Relaxed structures: I-42d ZnSnAs2(100) on Fd-3m C(100)

1 cell of ZnSnAs2(100) on 10 of C(100), with [010] along [01-3]; the film is strained by −3.8% and −3.9% in the plane and +3.9% along its normal. The learned potential PET-MAD placed the film on the substrate, for up to three pairs of terminations. DFT then relaxed up to 6 Å on each side of the interface, with the rest of the substrate held and the rest of the film rigid, and the same atoms of each slab alone.

The interface (32 As, 160 C, 20 H, 16 Sn and 16 Zn atoms), relaxed in r2SCAN+rVV10:
244
Lattice="2.5165 5.0329 0 -10.0658 5.0329 0 0 0 53.76" pbc="T T F"
H -0.246 1.26 7.061
H -5.279 3.776 7.061
H -2.762 3.776 7.061
H -0.246 3.776 7.061
H -7.795 6.293 7.061
H -5.279 6.293 7.061
H -2.762 6.293 7.061
H -0.246 6.293 7.061
H -7.795 8.809 7.061
H -5.279 8.809 7.061
H -1.362 1.256 7.826
H -6.395 3.772 7.826
H -3.878 3.772 7.826
H -1.362 3.772 7.826
H 1.155 3.772 7.826
H -8.911 6.288 7.826
H -6.395 6.288 7.826
H -3.878 6.288 7.826
H -1.362 6.288 7.826
H -6.395 8.805 7.826
C -2.368 1.259 8.078
C 0.149 1.259 8.078
C -7.401 3.776 8.078
C -4.884 3.776 8.078
C -2.368 3.775 8.078
C 0.148 3.775 8.078
C -7.401 6.292 8.078
C -4.884 6.292 8.078
C -2.368 6.292 8.078
C -7.401 8.808 8.078
C -2.522 2.517 8.912
C -0.005 2.517 8.912
C -7.555 5.034 8.912
C -5.038 5.034 8.912
C -2.522 5.034 8.912
C -0.005 5.034 8.912
C 2.511 5.034 8.912
C -7.555 7.55 8.912
C -5.038 7.55 8.912
C -2.522 7.55 8.912
C -3.776 2.517 9.812
C -1.26 2.517 9.812
C 1.257 2.517 9.812
C -8.809 5.033 9.812
C -6.293 5.033 9.812
C -3.776 5.033 9.812
C -1.26 5.033 9.812
C 1.257 5.033 9.812
C -6.293 7.55 9.812
C -3.776 7.55 9.812
C -1.258 1.258 10.695
C -6.291 3.775 10.695
C -3.774 3.775 10.695
C -1.258 3.775 10.695
C 1.259 3.774 10.695
C -8.807 6.291 10.695
C -6.291 6.291 10.695
C -3.774 6.291 10.695
C -1.258 6.291 10.695
C -6.291 8.807 10.695
C -2.517 1.258 11.583
C 0 1.258 11.583
C -7.549 3.774 11.583
C -5.033 3.774 11.583
C -2.517 3.774 11.583
C 0 3.774 11.583
C -7.55 6.291 11.583
C -5.033 6.291 11.583
C -2.517 6.291 11.583
C -7.55 8.807 11.583
C 0 0 12.469
C -5.033 2.517 12.469
C -2.517 2.517 12.469
C 0 2.517 12.469
C -7.549 5.033 12.469
C -5.033 5.033 12.469
C -2.517 5.033 12.469
C 0 5.033 12.469
C -7.549 7.549 12.469
C -5.033 7.549 12.469
C -3.775 2.517 13.358
C -1.258 2.517 13.358
C 1.258 2.517 13.358
C -8.808 5.033 13.358
C -6.291 5.033 13.358
C -3.775 5.033 13.358
C -1.258 5.033 13.358
C 1.258 5.033 13.358
C -6.291 7.549 13.358
C -3.775 7.549 13.358
C -1.258 1.258 14.248
C -6.291 3.775 14.248
C -3.775 3.775 14.248
C -1.258 3.775 14.248
C 1.258 3.775 14.248
C -8.808 6.291 14.248
C -6.291 6.291 14.248
C -3.775 6.291 14.248
C -1.258 6.291 14.248
C -6.291 8.808 14.248
C -2.516 1.258 15.138
C 0 1.258 15.138
C -7.549 3.775 15.138
C -5.033 3.775 15.138
C -2.517 3.775 15.138
C 0 3.775 15.138
C -7.549 6.291 15.138
C -5.033 6.291 15.138
C -2.517 6.291 15.138
C -7.549 8.808 15.138
C 0 0 16.027
C -5.033 2.517 16.027
C -2.517 2.517 16.027
C 0 2.517 16.027
C -7.549 5.033 16.027
C -5.033 5.033 16.027
C -2.517 5.033 16.027
C 0 5.033 16.027
C -7.549 7.549 16.027
C -5.033 7.549 16.027
C -3.775 2.517 16.917
C -1.258 2.517 16.917
C 1.258 2.517 16.917
C -8.808 5.033 16.917
C -6.291 5.033 16.917
C -3.775 5.033 16.917
C -1.258 5.033 16.917
C 1.258 5.033 16.917
C -6.291 7.549 16.917
C -3.775 7.549 16.917
C -1.256 1.259 17.796
C -6.291 3.762 17.816
C -3.772 3.786 17.831
C -1.255 3.782 17.799
C 1.258 3.777 17.793
C -8.809 6.289 17.795
C -6.292 6.286 17.798
C -3.772 6.28 17.829
C -1.261 6.303 17.817
C -6.294 8.806 17.794
C 0.002 1.235 18.685
C -2.507 1.283 18.675
C -5.035 3.767 18.75
C -2.499 3.812 18.715
C 0.007 3.765 18.663
C -7.556 6.303 18.667
C -5.044 6.26 18.707
C -7.552 8.825 18.683
C -5.049 8.785 18.672
C -2.51 6.301 18.756
C 0.013 2.46 19.544
C -7.575 5.031 19.501
C 0.024 5.04 19.503
C -2.485 2.587 19.576
C -5.065 7.487 19.564
C -7.565 7.607 19.556
C -7.552 10.054 19.622
C -5.03 2.515 19.674
C -5.062 5.016 19.653
C -2.484 5.056 19.669
C -1.212 2.519 20.446
C 1.245 2.518 20.45
C -8.758 5.022 20.467
C -6.427 5.027 20.471
C 1.206 5.027 20.459
C -1.114 5.051 20.495
C -6.327 7.545 20.463
C -3.864 7.524 20.529
C -3.68 2.528 20.558
C -3.783 5.047 20.597
C -1.541 1.265 21.282
C -6.749 3.768 21.298
C -0.814 3.772 21.288
C 0.904 3.762 21.298
C -8.517 6.296 21.276
C -6.713 6.288 21.302
C -5.957 8.791 21.312
C -0.739 6.3 21.365
C -3.725 3.781 21.456
C -3.836 6.308 21.455
Zn -2.187 6.21 22.721
As -0.025 1.264 22.784
As -2.14 3.679 22.816
As -5.38 3.817 22.756
As -5.364 6.269 22.777
Sn -7.587 8.769 22.928
Sn -1.697 1.271 25.122
Zn -5.349 4.071 25.337
Sn -2.838 4.93 25.265
Zn -7.271 7.849 25.313
As -6.484 5.891 26.45
As -1.388 3.342 26.709
As 2.241 4.674 26.688
As -2.573 7.15 26.651
Zn -3.312 2.774 28.164
Zn 0.452 4.044 28.169
Sn -8.357 5.302 28.174
Sn -4.57 6.546 28.175
As -0.172 5.926 29.564
As 1.147 2.293 29.69
As -4.008 4.521 29.689
As -5.203 8.441 29.814
Sn -0.795 1.513 31.214
Zn -5.839 4.044 31.208
Sn -2.066 5.302 31.213
Zn -7.086 7.807 31.203
As -6.463 5.926 32.604
As -2.627 7.326 32.73
As -7.783 9.553 32.729
As -1.428 3.408 32.854
Zn -3.312 2.774 34.243
Zn 0.452 4.044 34.248
Sn -8.357 5.302 34.252
Sn -4.57 6.546 34.254
As -0.172 5.926 35.643
As 1.147 2.293 35.769
As -4.008 4.521 35.768
As -5.203 8.441 35.893
Sn -0.795 1.513 37.293
Zn -5.839 4.044 37.287
Sn -2.066 5.302 37.292
Zn -7.086 7.807 37.282
As -6.463 5.926 38.683
As -2.627 7.326 38.809
As -7.783 9.553 38.807
As -1.428 3.408 38.933
Zn -3.312 2.774 40.322
Zn 0.452 4.044 40.327
Sn -8.357 5.302 40.331
Sn -4.57 6.546 40.332
As -0.17 5.93 41.715
As -4.044 4.474 41.778
As -8.887 7.331 41.894
As -5.221 8.469 41.969
Zn -5.87 4.192 43.337
Sn -2.125 5.284 43.284
Sn -0.789 1.462 43.421
Zn -7.106 7.993 43.461
As -5.743 6.192 44.739
As -3.396 7.091 44.74
As -1.789 3.358 45.034
As -7.427 9.762 45.105
Zn 0.441 4.043 45.254
Sn -4.202 5.478 46.704

The strained slab of I-42d ZnSnAs2(100) alone (32 As, 16 Sn and 16 Zn atoms), relaxed in r2SCAN+rVV10:
64
Lattice="2.5165 5.0329 0 -10.0658 5.0329 0 0 0 38.4" pbc="T T F"
Sn 1.911 5.231 6.871
Zn -4.174 3.132 8.139
As -4.963 5.297 8.308
As -0.878 5.97 8.407
As 0.563 1.898 8.624
As -8.829 4.523 8.608
Zn -6.572 4.499 9.974
Sn -3.008 5.616 10.015
Sn -1.615 1.834 10.14
Zn -7.786 8.269 10.088
As -7.329 6.297 11.445
As -3.528 7.7 11.521
As 1.366 4.838 11.643
As -2.323 3.77 11.705
Zn -4.211 3.141 13.09
Zn -0.447 4.412 13.095
Sn -9.257 5.67 13.1
Sn -5.469 6.913 13.101
As -1.072 6.293 14.491
As 0.248 2.66 14.617
As -4.907 4.888 14.615
As -6.102 8.809 14.741
Sn -1.694 1.88 16.14
Zn -6.738 4.412 16.134
Sn -2.965 5.67 16.139
Zn -7.985 8.174 16.13
As -7.363 6.293 17.53
As 1.384 4.888 17.655
As -3.527 7.693 17.656
As -2.327 3.776 17.78
Zn -4.211 3.141 19.169
Zn -0.447 4.412 19.174
Sn -9.257 5.67 19.179
Sn -5.469 6.913 19.18
As -1.072 6.293 20.569
As 0.248 2.66 20.695
As -4.907 4.888 20.694
As -6.102 8.809 20.82
Sn -1.694 1.88 22.219
Zn -6.738 4.412 22.213
Sn -2.965 5.67 22.218
Zn -7.985 8.174 22.209
As -7.363 6.293 23.609
As 1.384 4.888 23.734
As -3.527 7.693 23.735
As -2.327 3.776 23.859
Zn -4.211 3.141 25.248
Zn -0.447 4.412 25.253
Sn -9.257 5.67 25.258
Sn -5.469 6.913 25.259
As -1.07 6.297 26.641
As -4.944 4.842 26.704
As 0.28 2.665 26.82
As -6.12 8.836 26.895
Sn -3.025 5.651 28.211
Sn -1.688 1.83 28.347
Zn -6.77 4.559 28.263
Zn -8.005 8.361 28.388
As -6.642 6.559 29.665
As -4.295 7.459 29.666
As -2.688 3.726 29.96
As 1.74 5.097 30.032
Zn -0.459 4.411 30.18
Sn -5.101 5.845 31.63

The strained slab of I-42d ZnSnAs2(100) alone (32 As, 16 Sn and 16 Zn atoms), relaxed in r2SCAN+rVV10:
64
Lattice="2.5165 5.0329 0 -10.0658 5.0329 0 0 0 38.4" pbc="T T F"
As 1.362 3.03 6.96
As -6.311 8.753 6.976
Sn -5.096 6.872 8.523
Sn -8.732 5.925 8.568
Zn 0.299 4.274 8.726
Zn -4.147 4.382 8.979
As -1.886 4.247 9.841
As -5.817 3.058 10.037
As -0.683 0.386 10.126
As -6.956 6.658 10.312
Sn -1.318 2.375 11.604
Zn -6.345 4.796 11.64
Sn -2.53 6.143 11.572
Zn -7.573 8.616 11.582
As -8.211 4.207 12.993
As 0.674 3.083 13.119
As -4.517 5.329 13.118
As -3.18 1.692 13.244
Zn -3.799 3.578 14.637
Zn -0.041 4.838 14.633
Sn -8.851 6.094 14.643
Sn -5.057 7.351 14.642
As -1.919 4.207 16.033
As -5.617 3.083 16.159
As 1.775 5.329 16.158
As -6.954 6.725 16.283
Sn -1.282 2.318 17.681
Zn -6.332 4.838 17.672
Sn -2.559 6.094 17.683
Zn -7.574 8.611 17.677
As -8.211 4.207 19.072
As 0.674 3.083 19.198
As -4.517 5.329 19.197
As -3.18 1.692 19.323
Zn -3.799 3.578 20.716
Zn -0.041 4.838 20.711
Sn -8.851 6.094 20.722
Sn -5.057 7.351 20.721
As -1.919 4.207 22.112
As -5.617 3.083 22.238
As 1.775 5.329 22.237
As -6.954 6.725 22.362
Sn -1.282 2.318 23.76
Zn -6.332 4.838 23.751
Sn -2.559 6.094 23.762
Zn -7.574 8.611 23.756
As -8.211 4.207 25.151
As 0.674 3.083 25.277
As -4.517 5.329 25.276
As -3.18 1.692 25.401
Zn -0.028 4.863 26.742
Zn -3.829 3.57 26.801
Sn -8.867 6.05 26.84
Sn -5.123 7.341 26.802
As -1.893 4.255 28.067
As -0.839 0.458 28.348
As -5.669 2.994 28.281
As -6.962 6.663 28.567
Zn 1.631 3.363 29.422
Zn -5.686 4.885 29.719
Sn -2.35 6.104 29.841
Sn -0.943 2.638 29.854
As -3.148 2.462 31.429
As -4.026 4.807 31.463
